Relaxed crystal structures

Mg3ZnS4 (P-43m), relaxed in r2SCANh:
{"group": "P-43m", "cell": {"a": 5.592}, "sites": [["Mg", "3c", 0, 0.5, 0.5], ["Zn", "1a", 0, 0, 0], ["S", "4e", 0.2439, 0.2439, 0.2439]]}

Mg3ZnS4 (P3m1), relaxed in r2SCAN:
{"group": "P3m1", "cell": {"a": 3.966, "c": 12.866}, "sites": [["Zn", "1b", "1/3", "2/3", 0], ["Mg", "1c", "2/3", "1/3", 0.2441], ["Mg", "1b", "1/3", "2/3", 0.4988], ["Mg", "1c", "2/3", "1/3", 0.7532], ["S", "1b", "1/3", "2/3", 0.1818], ["S", "1c", "2/3", "1/3", 0.4348], ["S", "1b", "1/3", "2/3", 0.6894], ["S", "1c", "2/3", "1/3", 0.9446]]}
